Relaxed point defects in Hg2Cd2ZnSe5 (I-4m2)

Each is one defect in a periodic cell, named by the atoms that it adds and removes. Nearby atoms may have rearranged, and its site needn't be the most stable one. Unless it was free, the lattice is the bulk crystal's, which may come from another functional.

One interstitial H atom (Cd10HHg10Se25Zn5, charge +1), loosely relaxed in r2SCAN+rVV10:
51
Lattice="8.4785 4.2392 0 4.2392 -8.4785 0 2.1196 2.1196 -15.2136" pbc="T T T"
Se 6.35 -4.235 -13.954
Se 10.584 -4.241 -13.957
Se 6.394 -0.002 -13.952
Se 10.602 -0.003 -13.947
Se 10.584 4.24 -13.922
Cd 8.46 -4.219 -12.417
Cd 4.269 -0.003 -12.435
Cd 8.499 0.016 -12.376
Cd 12.725 0.016 -12.403
Cd 8.44 4.244 -12.396
Se 4.344 2.127 -10.854
Se 4.152 -2.106 -10.835
Se 8.539 -2.122 -10.83
Se 12.643 -2.103 -10.82
Se 8.493 2.136 -10.809
Hg 2.154 1.539 -9.652
Hg 6.338 -2.045 -9.44
Hg 6.43 2.047 -9.171
Hg 10.561 2.113 -9.152
Hg 10.572 -2.12 -9.125
H 6.295 -5.246 -8.059
Se 10.564 -4.277 -7.627
Se 6.388 -0.073 -7.633
Se 2.095 0.02 -7.563
Se 10.592 0.006 -7.582
Se 6.359 -3.908 -7.4
Hg 4.293 0.004 -6.052
Hg 8.467 0.009 -5.979
Hg 8.381 4.259 -5.994
Hg 8.605 -4.27 -5.863
Hg 4.109 -4.207 -5.868
Se 4.245 -6.365 -4.397
Se 4.226 -2.051 -4.379
Se 8.494 -2.093 -4.384
Se 4.244 2.067 -4.391
Se 8.482 2.137 -4.424
Cd 6.362 -6.362 -2.829
Cd 2.101 -2.1 -2.831
Cd 6.363 -2.112 -2.839
Cd 10.609 -2.1 -2.818
Cd 6.379 2.119 -2.841
Se 6.368 -4.236 -1.295
Se 10.602 -4.238 -1.288
Se 2.112 0.005 -1.266
Se 6.367 0.006 -1.282
Se 10.599 0.021 -1.275
Zn 4.251 -4.233 -0.023
Zn 8.485 -4.239 -0.016
Zn 4.245 0.001 -0.016
Zn 8.477 0.003 0.001
Zn 8.47 4.227 0

One interstitial H atom (Cd10HHg10Se25Zn5, atomic moments summing to 0.7 μB), loosely relaxed in r2SCAN+rVV10:
51
Lattice="8.4785 4.2392 0 4.2392 -8.4785 0 2.1196 2.1196 -15.2136" pbc="T T T"
Se 6.349 -4.235 -13.963
Se 10.589 -4.24 -13.969
Se 6.391 -0.002 -13.958
Se 10.599 -0.003 -13.959
Se 10.587 4.24 -13.93
Cd 8.464 -4.221 -12.426
Cd 4.269 -0.004 -12.431
Cd 8.499 0.015 -12.379
Cd 12.722 0.019 -12.41
Cd 8.443 4.24 -12.398
Se 8.542 -2.125 -10.852
Se 4.354 2.132 -10.876
Se 4.163 -2.109 -10.849
Se 12.637 -2.101 -10.85
Se 8.503 2.133 -10.829
Hg 2.156 1.579 -9.643
Hg 6.349 -2.047 -9.429
Hg 6.44 2.046 -9.168
Hg 10.581 -2.122 -9.121
Hg 10.569 2.128 -9.146
H 6.309 -5.28 -8.041
Se 10.558 -4.281 -7.629
Se 6.389 -0.081 -7.631
Se 2.093 0.034 -7.562
Se 10.6 0.011 -7.589
Se 6.354 -3.925 -7.403
Hg 4.287 0.007 -6.051
Hg 8.474 0.009 -5.985
Hg 8.39 4.259 -5.998
Hg 8.608 -4.26 -5.859
Hg 4.106 -4.207 -5.861
Se 4.24 -6.365 -4.375
Se 4.225 -2.053 -4.36
Se 8.488 -2.089 -4.364
Se 4.237 2.071 -4.376
Se 8.476 2.134 -4.41
Cd 6.36 -6.364 -2.827
Cd 2.095 -2.103 -2.832
Cd 6.358 -2.113 -2.833
Cd 10.606 -2.099 -2.815
Cd 6.374 2.119 -2.843
Se 6.363 -4.238 -1.286
Se 10.6 -4.238 -1.283
Se 2.107 0.003 -1.261
Se 6.361 0.007 -1.275
Se 10.594 0.021 -1.265
Zn 4.247 -4.233 -0.022
Zn 8.483 -4.24 -0.021
Zn 4.241 -0.001 -0.017
Zn 8.471 0.003 -0.001
Zn 8.466 4.226 -0.001

One interstitial Cu atom (Cd20CuHg20Se50Zn10, charge +1), relaxed in r2SCAN+rVV10:
101
Lattice="12.7177 -4.2392 0 -4.2392 -12.7177 0 2.1196 2.1196 -15.2136" pbc="T T T"
Zn 2.13 -10.619 -15.195
Zn 10.603 -10.582 -15.171
Zn 6.348 -6.38 -15.211
Zn 10.603 -6.383 -15.186
Zn 2.098 -6.349 -15.194
Zn 2.099 -2.14 -15.194
Zn 10.577 -2.144 -15.209
Zn 14.824 -2.121 -15.193
Se 6.336 -12.735 -13.936
Se 10.576 -12.719 -13.917
Se 2.101 -8.487 -13.93
Se 6.332 -8.498 -13.931
Se 10.61 -8.476 -13.871
Se 6.356 -4.259 -13.932
Se 10.604 -4.258 -13.924
Se 2.08 -4.24 -13.883
Se 2.076 -0.013 -13.928
Se 6.339 -0.028 -13.939
Cd 4.213 -12.713 -12.377
Cd 8.445 -12.714 -12.364
Cd -0.018 -8.459 -12.368
Cd 4.214 -8.468 -12.363
Cd 8.447 -8.482 -12.37
Cd 4.234 -4.235 -12.374
Cd 8.482 -4.201 -12.378
Cd 4.203 0.041 -12.393
Cd 12.697 -4.258 -12.324
Cd -0.009 -4.239 -12.272
Se 8.478 -14.832 -10.797
Se -0.022 -10.588 -10.809
Se 4.215 -10.598 -10.811
Se 8.462 -10.596 -10.8
Se -0.02 -6.374 -10.762
Se 4.219 -6.351 -10.8
Se 8.382 -6.345 -10.83
Se 4.318 -2.1 -10.838
Se 8.531 -2.109 -10.799
Se 12.734 -6.32 -10.68
Hg 10.556 -10.757 -9.201
Hg -2.116 -10.717 -9.202
Hg 6.336 -10.69 -9.23
Hg 2.1 -10.612 -9.231
Hg 10.369 -6.595 -9.216
Hg 2.113 -6.481 -9.201
Hg 6.283 -6.471 -9.156
Hg 2.364 -2.275 -9.162
Hg 10.639 -2.221 -9.161
Hg 6.443 -2.132 -9.208
Cu 12.649 -5.105 -8.518
Se 6.29 -12.773 -7.614
Se 2.014 -12.736 -7.622
Se -2.136 -8.581 -7.591
Se 6.334 -8.568 -7.594
Se 10.612 -8.605 -7.59
Se 2.122 -8.543 -7.572
Se 2.128 -4.342 -7.592
Se 6.41 -4.277 -7.64
Se 10.542 -4.336 -7.586
Se 2.079 -0.077 -7.574
Hg 4.133 -12.683 -6.054
Hg 8.419 -12.656 -6.077
Hg 4.292 -4.345 -6.065
Hg 8.464 -8.557 -6.041
Hg -0.015 -8.465 -6.003
Hg 4.235 -8.519 -5.955
Hg 0.016 -4.214 -6.008
Hg 0.062 -12.813 -5.84
Hg 8.309 -4.307 -5.828
Hg 12.634 -4.198 -5.835
Se 8.467 -14.766 -4.402
Se -0.049 -10.609 -4.415
Se 4.205 -10.642 -4.378
Se 8.464 -10.627 -4.391
Se 8.519 -6.464 -4.392
Se 0.003 -6.354 -4.421
Se 4.267 -6.392 -4.388
Se 4.224 -2.251 -4.389
Se 0.015 -2.148 -4.38
Se 8.498 -2.098 -4.435
Cd 10.606 -10.624 -2.855
Cd 2.124 -6.377 -2.853
Cd 6.386 -2.145 -2.867
Cd 6.358 -14.842 -2.829
Cd -2.147 -10.623 -2.815
Cd 2.059 -10.606 -2.832
Cd 6.339 -10.634 -2.831
Cd 6.396 -6.415 -2.83
Cd 10.627 -6.379 -2.802
Cd 2.125 -2.145 -2.794
Se -2.131 -12.736 -1.258
Se 2.105 -12.745 -1.293
Se -2.133 -8.486 -1.267
Se 2.097 -8.484 -1.27
Se 6.36 -8.519 -1.258
Se 10.589 -8.514 -1.272
Se 2.1 -4.277 -1.261
Se 6.358 -4.27 -1.297
Se 10.588 -4.247 -1.276
Se 6.36 -12.733 -1.249
Zn 4.221 -12.735 -0.003
Zn 4.242 -4.272 -0.012

One interstitial Cu atom (Cd20CuHg20Se50Zn10, charge +2, atomic moments summing to 0.8 μB), relaxed in r2SCAN+rVV10:
101
Lattice="12.7177 -4.2392 0 -4.2392 -12.7177 0 2.1196 2.1196 -15.2136" pbc="T T T"
Se 6.316 -12.735 -13.973
Se 6.324 -8.474 -13.955
Se 10.554 -8.463 -13.99
Se 6.325 -4.221 -13.968
Se 10.554 -4.24 -13.984
Se 2.087 0.007 -13.955
Se 6.309 0.012 -13.955
Se 10.55 -12.723 -13.933
Se 2.071 -8.461 -13.946
Se 2.083 -4.215 -13.945
Cd 8.412 -12.762 -12.389
Cd 4.192 -12.684 -12.41
Cd -0.039 -8.476 -12.371
Cd 8.451 -8.493 -12.404
Cd 4.2 -8.401 -12.396
Cd 12.671 -4.271 -12.433
Cd -0.064 -4.233 -12.423
Cd 4.209 -4.164 -12.395
Cd 8.444 -4.247 -12.404
Cd 4.191 0.036 -12.381
Se 4.181 -10.553 -10.856
Se 8.437 -2.105 -10.86
Se 8.365 -14.887 -10.836
Se 0.001 -10.581 -10.787
Se 8.437 -10.624 -10.848
Se 8.46 -6.367 -10.839
Se 12.653 -6.367 -10.839
Se -0.131 -6.333 -10.829
Se 4.212 -6.285 -10.818
Se 4.302 -2.071 -10.799
Hg -2.204 -10.473 -9.375
Hg 2.027 -6.487 -9.379
Hg 2.132 -2.169 -9.408
Hg 6.306 -10.615 -9.291
Hg 10.488 -10.711 -9.181
Hg 2.14 -10.523 -9.181
Hg 6.36 -6.364 -9.244
Hg 10.566 -6.377 -9.219
Hg 10.499 -2.109 -9.208
Hg 6.441 -2.072 -9.142
Se 6.28 -8.494 -7.676
Se 10.45 -8.518 -7.669
Se 10.53 -12.788 -7.578
Se 2.052 -12.659 -7.609
Se 6.262 -12.702 -7.644
Se 2.1 -8.406 -7.593
Se 1.998 -4.228 -7.606
Se 6.266 -4.241 -7.647
Se 10.451 -4.249 -7.646
Se 2.015 0.001 -7.647
Cu 1.224 -2.096 -6.722
Hg -0.114 -12.727 -6.055
Hg 4.149 -12.687 -6.001
Hg 8.332 -12.666 -6.044
Hg -0.036 -8.549 -6.031
Hg 4.237 -8.45 -5.987
Hg 8.321 -8.496 -6.027
Hg -0.282 -4.497 -6.029
Hg 4.139 -4.231 -6.045
Hg 8.316 -4.213 -6.001
Hg 12.467 -4.005 -6.032
Se 0.02 -2.138 -4.573
Se 8.463 -6.364 -4.47
Se 8.485 -14.763 -4.392
Se -0.002 -10.635 -4.427
Se 4.219 -10.575 -4.423
Se 8.466 -10.589 -4.426
Se 0.002 -6.451 -4.382
Se 4.241 -6.325 -4.435
Se 4.216 -2.112 -4.448
Se 8.457 -2.101 -4.437
Cd 6.332 -14.844 -2.869
Cd 6.342 -10.61 -2.863
Cd 10.579 -6.369 -2.928
Cd 6.366 -6.343 -2.872
Cd 2.077 -2.1 -2.903
Cd 6.328 -2.085 -2.879
Cd -2.085 -10.606 -2.831
Cd 2.11 -10.578 -2.842
Cd 10.576 -10.623 -2.845
Cd 2.155 -6.335 -2.839
Se -2.17 -12.729 -1.299
Se 2.079 -12.705 -1.296
Se 6.319 -12.727 -1.306
Se -2.158 -8.486 -1.278
Se 2.092 -8.46 -1.29
Se 6.328 -8.472 -1.33
Se 10.589 -8.466 -1.342
Se 10.576 -4.265 -1.344
Se 2.086 -4.206 -1.317
Se 6.325 -4.219 -1.328
Zn 8.45 -8.465 -0.068
Zn 8.442 -4.248 -0.059
Zn -0.045 -12.709 -0.016
Zn 4.201 -12.724 -0.018
Zn 8.422 -12.733 -0.01
Zn -0.025 -8.455 -0.009
Zn 4.229 -8.472 -0.019
Zn -0.024 -4.235 -0.032
Zn 4.212 -4.224 -0.04
Zn 12.659 -4.22 -0.012

One interstitial O atom (Cd20Hg20OSe50Zn10), relaxed in r2SCAN+rVV10:
101
Lattice="12.7177 -4.2392 0 -4.2392 -12.7177 0 2.1196 2.1196 -15.2136" pbc="T T T"
Zn -2.104 -10.601 -15.204
Zn 2.131 -10.6 -15.202
Zn 6.345 -10.57 -15.203
Zn 10.531 -10.612 -15.181
Zn 6.336 -6.351 -15.187
Zn 6.491 -2.126 -15.179
Zn 10.588 -2.098 -15.168
Zn 10.333 -6.375 -15.053
Se 2.142 -4.205 -13.962
Se 2.155 -0.028 -13.967
Se 6.36 -12.683 -13.922
Se 10.585 -12.731 -13.917
Se 2.106 -8.463 -13.941
Se 6.333 -8.466 -13.909
Se 6.356 -4.235 -13.9
Se 10.452 -4.176 -13.866
Se 6.386 0.006 -13.912
Se 10.416 -8.557 -13.846
Cd 12.675 -4.338 -12.499
Cd -0.06 -4.143 -12.512
Cd 4.208 -8.453 -12.354
Cd -0.005 -8.437 -12.355
Cd 4.248 0.036 -12.354
Cd 4.257 -12.694 -12.335
Cd 8.469 -12.74 -12.339
Cd 4.222 -4.237 -12.342
Cd 8.363 -8.556 -12.229
Cd 8.402 -4.185 -12.235
Se 8.478 -14.921 -10.87
Se -0.001 -6.275 -10.867
Se -0.005 -10.559 -10.802
Se 4.248 -10.568 -10.791
Se 8.45 -6.37 -10.768
Se 12.701 -6.364 -10.817
Se 4.227 -6.349 -10.781
Se 4.245 -2.097 -10.802
Se 8.439 -10.679 -10.714
Se 8.443 -2.053 -10.72
Hg -2.165 -10.561 -9.237
Hg 2.117 -10.58 -9.217
Hg 10.645 -10.612 -9.236
Hg 6.336 -6.371 -9.171
Hg 10.59 -6.376 -9.204
Hg 2.066 -6.331 -9.225
Hg 10.643 -2.162 -9.235
Hg 2.106 -2.095 -9.222
Hg 6.312 -10.651 -9.125
Hg 6.308 -2.07 -9.135
Se 6.351 -12.783 -7.582
Se 2.114 -12.659 -7.574
Se 10.583 -12.709 -7.608
Se 2.142 -8.453 -7.632
Se 6.364 -8.494 -7.591
Se 10.604 -8.5 -7.613
Se 10.605 -4.254 -7.599
Se 2.128 -4.217 -7.618
Se 6.352 -4.232 -7.602
Se 2.134 0.032 -7.63
Hg 0.018 -8.518 -6.07
Hg -0.018 -12.67 -5.995
Hg 4.236 -12.742 -5.99
Hg 8.466 -12.7 -5.998
Hg 4.24 -8.498 -6.015
Hg 8.498 -8.485 -6.022
Hg 0.009 -4.232 -6.026
Hg 4.234 -4.238 -6.007
Hg 8.472 -4.241 -6.022
Hg 12.746 -4.204 -6.03
Se 0.052 -6.382 -4.461
Se 8.481 -14.825 -4.395
Se -0.015 -10.567 -4.386
Se 4.24 -10.607 -4.413
Se 8.469 -10.585 -4.397
Se 4.275 -6.367 -4.435
Se 8.485 -6.365 -4.412
Se 0.037 -2.099 -4.436
Se 4.272 -2.096 -4.442
Se 8.478 -2.136 -4.399
Cd 10.63 -10.707 -2.933
Cd 2.125 -10.596 -2.853
Cd 2.158 -6.392 -2.878
Cd 10.612 -6.241 -2.898
Cd 2.162 -2.075 -2.878
Cd 6.353 -14.842 -2.843
Cd -2.134 -10.573 -2.816
Cd 6.348 -10.617 -2.85
Cd 6.372 -6.344 -2.85
Cd 6.36 -2.097 -2.849
Se 11.094 -8.484 -1.544
Se 2.36 -4.233 -1.365
Se -2.108 -12.709 -1.273
Se 2.117 -12.708 -1.283
Se 6.326 -12.724 -1.292
Se 2.114 -8.481 -1.283
Se 6.294 -8.481 -1.309
Se 6.423 -4.223 -1.305
Se -2.166 -8.456 -1.234
Se 10.591 -4.226 -1.238
O 10.1 -8.545 -0.079
Zn -0.009 -8.456 -0.005
Zn 0.337 -4.237 -0.043

One interstitial Al atom (AlCd10Hg10Se25Zn5, charge +3), loosely relaxed in r2SCAN+rVV10:
51
Lattice="8.4785 4.2392 0 4.2392 -8.4785 0 2.1196 2.1196 -15.2136" pbc="T T T"
Se 10.597 -4.223 -14.004
Se 10.597 4.236 -14.001
Se 6.373 -4.264 -13.945
Se 6.359 0.023 -13.946
Se 10.591 0.01 -13.915
Cd 8.515 -4.178 -12.458
Cd 4.21 -0.064 -12.468
Cd 12.736 -0.039 -12.454
Cd 8.478 4.248 -12.529
Cd 8.459 0.039 -12.437
Se 4.239 2.116 -10.978
Se 4.275 -2.177 -10.89
Se 8.439 -2.064 -10.881
Se 12.711 -2.272 -10.633
Se 8.469 2.285 -10.637
Hg 6.353 -2.114 -9.295
Hg 6.64 -6.225 -9.192
Hg 10.334 -1.88 -9.173
Hg 10.846 1.886 -9.197
Hg 6.069 1.988 -9.181
Al 8.471 4.244 -9.167
Se 10.765 -4.223 -7.753
Se 1.943 -0.012 -7.762
Se 6.436 -4.172 -7.644
Se 6.272 -0.063 -7.633
Se 10.584 0.012 -7.461
Hg 4.352 -4.315 -6.049
Hg 8.343 0.057 -6.021
Hg 8.213 -4.152 -5.752
Hg 4.499 -0.092 -5.73
Hg 8.481 4.228 -5.748
Se 4.268 -6.311 -4.379
Se 4.208 -2.243 -4.397
Se 8.51 -2.017 -4.386
Se 4.249 2.125 -4.429
Se 8.461 2.065 -4.363
Cd 6.386 -6.371 -2.809
Cd 2.105 -2.135 -2.802
Cd 6.352 -2.128 -2.84
Cd 10.632 -2.095 -2.813
Cd 6.342 2.146 -2.79
Se 6.355 -4.237 -1.29
Se 10.59 -4.208 -1.281
Se 2.128 -0.008 -1.295
Se 6.358 -0.011 -1.3
Se 10.612 0 -1.256
Zn 4.253 -4.239 -0.002
Zn 8.465 -4.209 -0.036
Zn 4.245 0.001 -0.043
Zn 8.474 -0.01 -0.042
Zn 8.485 4.242 -0.048

One interstitial Al atom (AlCd10Hg10Se25Zn5, charge +1), loosely relaxed in r2SCAN+rVV10:
51
Lattice="8.4785 4.2392 0 4.2392 -8.4785 0 2.1196 2.1196 -15.2136" pbc="T T T"
Zn 10.602 -2.056 -15.181
Zn 6.387 2.142 -15.209
Se 6.449 -4.213 -14.025
Se 10.534 4.268 -14.041
Se 10.674 -4.209 -13.937
Se 6.395 0.035 -13.916
Se 10.528 0.054 -13.87
Cd 4.177 0.135 -12.532
Cd 12.783 0.053 -12.544
Cd 8.542 -4.079 -12.435
Cd 8.435 0.075 -12.255
Cd 8.538 4.226 -12.33
Se 4.38 -2.044 -11.005
Se 3.942 2.223 -10.968
Se 12.746 -2.041 -10.92
Se 8.498 -2.069 -10.772
Se 8.543 2.219 -10.585
Hg 10.688 -2.479 -9.35
Hg 11.087 1.317 -9.424
Hg 6.358 -2.481 -9.269
Hg 6.147 -6.579 -9.111
Hg 5.485 1.703 -9.036
Al 8.399 2.941 -8.289
Se 10.598 -4.484 -7.698
Se 6.059 -0.359 -7.651
Se 6.675 -4.442 -7.607
Se 10.767 -0.415 -7.619
Se 1.924 -0.207 -7.581
Hg 8.415 0.944 -6.848
Hg 4.468 -4.178 -6.252
Hg 4.327 -0.145 -5.755
Hg 8.404 -4.036 -5.502
Hg 8.771 4.263 -5.247
Se 8.492 -1.646 -4.701
Se 4.206 2.103 -4.407
Se 4.231 -6.119 -4.335
Se 4.204 -2.307 -4.348
Se 8.466 1.946 -4.214
Cd 6.497 -2.054 -3.011
Cd 10.426 -2.025 -2.956
Cd 6.345 -6.307 -2.769
Cd 2.121 -2.17 -2.711
Cd 6.302 2.168 -2.748
Se 6.428 -4.122 -1.332
Se 10.544 -4.111 -1.333
Se 2.157 0.02 -1.28
Se 6.341 -0.026 -1.319
Se 10.613 -0.049 -1.201
Zn 12.7 -4.199 -0.095
Zn 4.313 -4.195 -0.043
Zn 8.446 -0.003 -0.026

One interstitial Al atom (AlCd10Hg10Se25Zn5, charge +2, atomic moments summing to 0.6 μB), loosely relaxed in r2SCAN+rVV10:
51
Lattice="8.4785 4.2392 0 4.2392 -8.4785 0 2.1196 2.1196 -15.2136" pbc="T T T"
Zn 10.615 -2.061 -15.181
Se 6.432 -4.203 -14.044
Se 10.515 4.264 -14.004
Se 10.673 -4.217 -13.932
Se 6.415 0.049 -13.914
Se 10.559 0.058 -13.869
Cd 4.193 0.148 -12.552
Cd 8.524 -4.088 -12.461
Cd 12.802 0.047 -12.521
Cd 8.467 0.04 -12.27
Cd 8.517 4.238 -12.296
Se 4.442 -2.023 -10.998
Se 3.842 2.226 -10.977
Se 12.681 -2.041 -10.856
Se 8.522 -2.096 -10.758
Se 8.47 2.179 -10.533
Hg 11.063 1.357 -9.542
Hg 10.642 -2.596 -9.283
Hg 6.403 -2.538 -9.26
Hg 5.5 1.811 -9.152
Hg 6.081 -6.678 -9.083
Al 8.446 2.835 -8.228
Se 6.144 -0.255 -7.754
Se 10.707 -0.341 -7.691
Se 10.672 -4.565 -7.578
Se 6.602 -4.492 -7.597
Se 1.972 -0.315 -7.549
Hg 8.428 0.687 -6.638
Hg 4.389 -4.109 -6.254
Hg 4.498 -0.067 -5.772
Hg 8.338 -4.022 -5.531
Hg 8.809 4.386 -5.303
Se 8.49 -1.646 -4.689
Se 4.225 -2.232 -4.393
Se 4.181 2.129 -4.411
Se 4.229 -6.048 -4.331
Se 8.458 2.043 -4.306
Cd 6.486 -2.059 -2.981
Cd 10.443 -2.02 -2.929
Cd 2.132 -2.159 -2.77
Cd 6.284 2.164 -2.78
Cd 6.333 -6.314 -2.741
Se 6.433 -4.123 -1.322
Se 10.553 -4.128 -1.347
Se 2.144 -0.001 -1.285
Se 6.356 -0.007 -1.33
Se 10.605 -0.008 -1.224
Zn 4.304 -4.174 -0.052
Zn 12.692 -4.208 -0.082
Zn 4.271 0.029 -0.01
Zn 8.454 0.008 -0.018

One interstitial B atom (BCd10Hg10Se25Zn5, charge +3), loosely relaxed in r2SCAN+rVV10:
51
Lattice="8.4785 4.2392 0 4.2392 -8.4785 0 2.1196 2.1196 -15.2136" pbc="T T T"
Zn 10.635 -2.109 -15.189
Se 6.44 -4.198 -14.016
Se 10.645 -4.239 -13.917
Se 6.371 0.053 -13.933
Se 10.622 0.072 -13.943
Se 10.513 4.247 -13.939
Cd 8.507 -0.145 -12.491
Cd 4.192 0.147 -12.51
Cd 12.814 0.154 -12.521
Cd 8.514 -4.04 -12.424
Cd 8.465 4.295 -12.301
Se 4.362 -1.985 -10.927
Se 12.69 -1.95 -10.915
Se 4.05 2.246 -10.941
Se 8.46 -2.026 -10.721
Se 8.429 2.405 -10.292
Hg 10.974 1.517 -9.414
Hg 6.226 -6.649 -9.324
Hg 10.655 -2.238 -9.321
Hg 6.32 -2.362 -9.202
Hg 5.753 1.835 -9.135
B 8.486 3.498 -8.636
Se 11.038 -4.452 -7.754
Se 10.206 3.931 -7.758
Se 6.509 -4.479 -7.717
Se 6.182 -0.18 -7.616
Se 10.566 -0.206 -7.588
Hg 4.345 -4.202 -6.261
Hg 8.344 0.158 -6.174
Hg 8.136 -4.064 -5.749
Hg 4.522 -0.037 -5.592
Hg 8.59 4.386 -5.424
Se 8.527 -1.93 -4.451
Se 4.242 -2.284 -4.421
Se 8.487 2.05 -4.388
Se 4.224 2.199 -4.395
Se 4.282 -6.075 -4.329
Cd 6.399 -2.127 -2.852
Cd 2.143 -2.138 -2.821
Cd 10.604 -2.077 -2.809
Cd 6.362 2.166 -2.813
Cd 6.378 -6.348 -2.73
Se 6.408 -4.188 -1.253
Se 10.599 -4.196 -1.29
Se 2.123 -0.03 -1.279
Se 6.34 0.008 -1.335
Se 10.583 0.026 -1.242
Zn 4.248 -4.188 -0.047
Zn 12.71 -4.234 -0.01
Zn 4.26 0.03 -0.03
Zn 8.433 0.054 -0.042

One interstitial B atom (BCd10Hg10Se25Zn5, charge +1), loosely relaxed in r2SCAN+rVV10:
51
Lattice="8.4785 4.2392 0 4.2392 -8.4785 0 2.1196 2.1196 -15.2136" pbc="T T T"
Se 6.332 0.01 -14.077
Se 6.31 -4.216 -13.966
Se 10.612 -4.174 -13.958
Se 10.583 0.037 -13.988
Se 10.696 4.254 -14.019
Cd 8.411 -0.075 -12.517
Cd 8.614 4.232 -12.481
Cd 8.416 -4.098 -12.429
Cd 4.322 0.01 -12.409
Cd 12.665 0.128 -12.391
Se 12.851 -2.055 -10.93
Se 8.19 2.028 -10.873
Se 3.869 -2.033 -10.805
Se 8.571 -2.03 -10.783
Se 4.589 2.127 -10.826
B 6.413 2.802 -10.677
Hg 10.772 -3.608 -9.997
Hg 6.22 -2.206 -9.77
Hg 6.02 -6.07 -8.988
Hg 10.599 2.101 -8.609
Se 10.579 -0.373 -8.055
Se 6.385 -0.165 -7.694
Se 6.388 -3.927 -7.633
Se 2.116 0.184 -7.577
Hg 6.384 2.316 -7.587
Se 10.634 -3.714 -7.198
Hg 4.016 -4.206 -6.309
Hg 8.737 -0.114 -6.231
Hg 4.328 -0.104 -5.992
Hg 8.316 -4.105 -5.774
Hg 8.655 4.346 -5.661
Se 4.167 -2.226 -4.49
Se 8.506 2.004 -4.545
Se 4.251 2.102 -4.481
Se 4.315 -6.104 -4.412
Se 8.421 -1.94 -4.323
Cd 2.082 -2.109 -2.879
Cd 6.239 -2.077 -2.854
Cd 10.64 -2.107 -2.915
Cd 6.398 2.133 -2.933
Cd 6.417 -6.301 -2.849
Se 10.624 -4.229 -1.363
Se 6.383 -4.194 -1.301
Se 2.111 0.03 -1.346
Se 10.597 0.002 -1.343
Se 6.339 0.055 -1.318
Zn 4.24 -8.447 -0.056
Zn 4.23 -4.247 -0.086
Zn 8.515 -4.2 -0.054
Zn 8.484 0.01 -0.08
Zn 4.224 0.086 -0.049

One interstitial B atom (BCd10Hg10Se25Zn5, charge +2, atomic moments summing to 0.6 μB), relaxed in r2SCAN+rVV10:
51
Lattice="8.4785 4.2392 0 4.2392 -8.4785 0 2.1196 2.1196 -15.2136" pbc="T T T"
Se 6.283 -4.219 -13.964
Se 10.601 -4.166 -14.022
Se 6.334 0.032 -14.049
Se 10.578 0.055 -13.979
Se 10.722 4.263 -14.025
Cd 8.582 4.297 -12.608
Cd 8.429 -4.02 -12.546
Cd 8.421 0.012 -12.516
Cd 4.322 0.053 -12.402
Cd 12.647 0.153 -12.387
Se 12.82 -2.092 -10.966
Se 8.171 2.193 -10.855
Se 3.94 -1.999 -10.799
Se 8.56 -2.009 -10.836
Se 4.554 2.263 -10.826
B 6.373 2.814 -10.697
Hg 10.719 -3.409 -9.941
Hg 6.259 -2.236 -9.673
Hg 5.926 -6.187 -8.95
Hg 10.751 2.034 -8.607
Se 10.601 -0.404 -7.965
Hg 6.376 2.166 -7.678
Se 6.328 -4.022 -7.645
Se 6.394 -0.296 -7.604
Se 2.175 0.119 -7.576
Se 10.642 -3.862 -7.32
Hg 4.01 -4.204 -6.186
Hg 8.735 -0.115 -6.151
Hg 8.281 -4.125 -5.866
Hg 4.331 -0.069 -5.9
Hg 8.705 4.302 -5.72
Se 8.488 2.013 -4.518
Se 4.249 2.141 -4.472
Se 4.293 -6.19 -4.418
Se 4.182 -2.213 -4.44
Se 8.468 -2.026 -4.344
Cd 6.404 -6.29 -2.853
Cd 2.073 -2.102 -2.867
Cd 6.291 -2.079 -2.862
Cd 10.649 -2.111 -2.88
Cd 6.383 2.149 -2.915
Se 6.36 -4.187 -1.301
Se 10.619 -4.227 -1.341
Se 2.113 0.044 -1.349
Se 10.6 0.011 -1.339
Se 6.352 0.054 -1.329
Zn 4.245 -8.442 -0.068
Zn 4.223 -4.242 -0.071
Zn 8.498 -4.169 -0.081
Zn 8.488 0.017 -0.09
Zn 4.229 0.072 -0.083

One interstitial Co atom (Cd10CoHg10Se25Zn5, charge +3, atomic moments summing to 2 μB), relaxed in r2SCAN+rVV10:
51
Lattice="8.4785 4.2392 0 4.2392 -8.4785 0 2.1196 2.1196 -15.2136" pbc="T T T"
Zn 6.379 -2.118 -15.194
Se 10.608 -4.212 -13.989
Se 10.585 4.261 -13.992
Se 6.357 -4.257 -13.931
Se 6.377 0.032 -13.937
Se 10.608 0.023 -13.895
Cd 4.22 -0.027 -12.465
Cd 8.481 4.287 -12.464
Cd 8.509 -4.158 -12.444
Cd 12.738 -0.128 -12.37
Cd 8.479 0.143 -12.387
Se 4.222 -2.162 -10.904
Se 8.452 -2.032 -10.882
Se 4.255 2.138 -10.939
Se 8.434 2.268 -10.669
Se 12.711 -2.234 -10.626
Hg 6.329 -2.153 -9.349
Hg 6.613 -6.443 -9.183
Hg 10.753 1.904 -9.237
Hg 10.344 -2.123 -9.144
Hg 6.125 2.064 -9.147
Co 8.478 4.228 -9.104
Se 6.455 -4.243 -7.716
Se 1.976 -0.083 -7.655
Se 6.187 -0.084 -7.664
Se 10.774 -4.271 -7.606
Se 10.538 -0.043 -7.551
Hg 4.323 -4.277 -6.2
Hg 8.284 0.059 -6.136
Hg 8.26 -4.103 -5.851
Hg 4.37 -0.059 -5.745
Hg 8.559 4.242 -5.626
Se 4.293 -6.227 -4.4
Se 4.227 -2.261 -4.432
Se 8.51 -1.991 -4.415
Se 8.478 2.011 -4.369
Se 4.28 2.177 -4.443
Cd 6.36 -2.115 -2.861
Cd 6.422 -6.325 -2.824
Cd 2.139 -2.157 -2.812
Cd 10.637 -2.075 -2.845
Cd 6.358 2.142 -2.787
Se 6.367 -4.21 -1.279
Se 10.598 -4.187 -1.302
Se 2.134 0.009 -1.333
Se 6.36 -0.006 -1.294
Se 10.618 0.001 -1.243
Zn 4.255 -8.452 -0.055
Zn 8.478 -4.187 -0.01
Zn 4.236 0.011 -0.031
Zn 8.479 0 -0.014
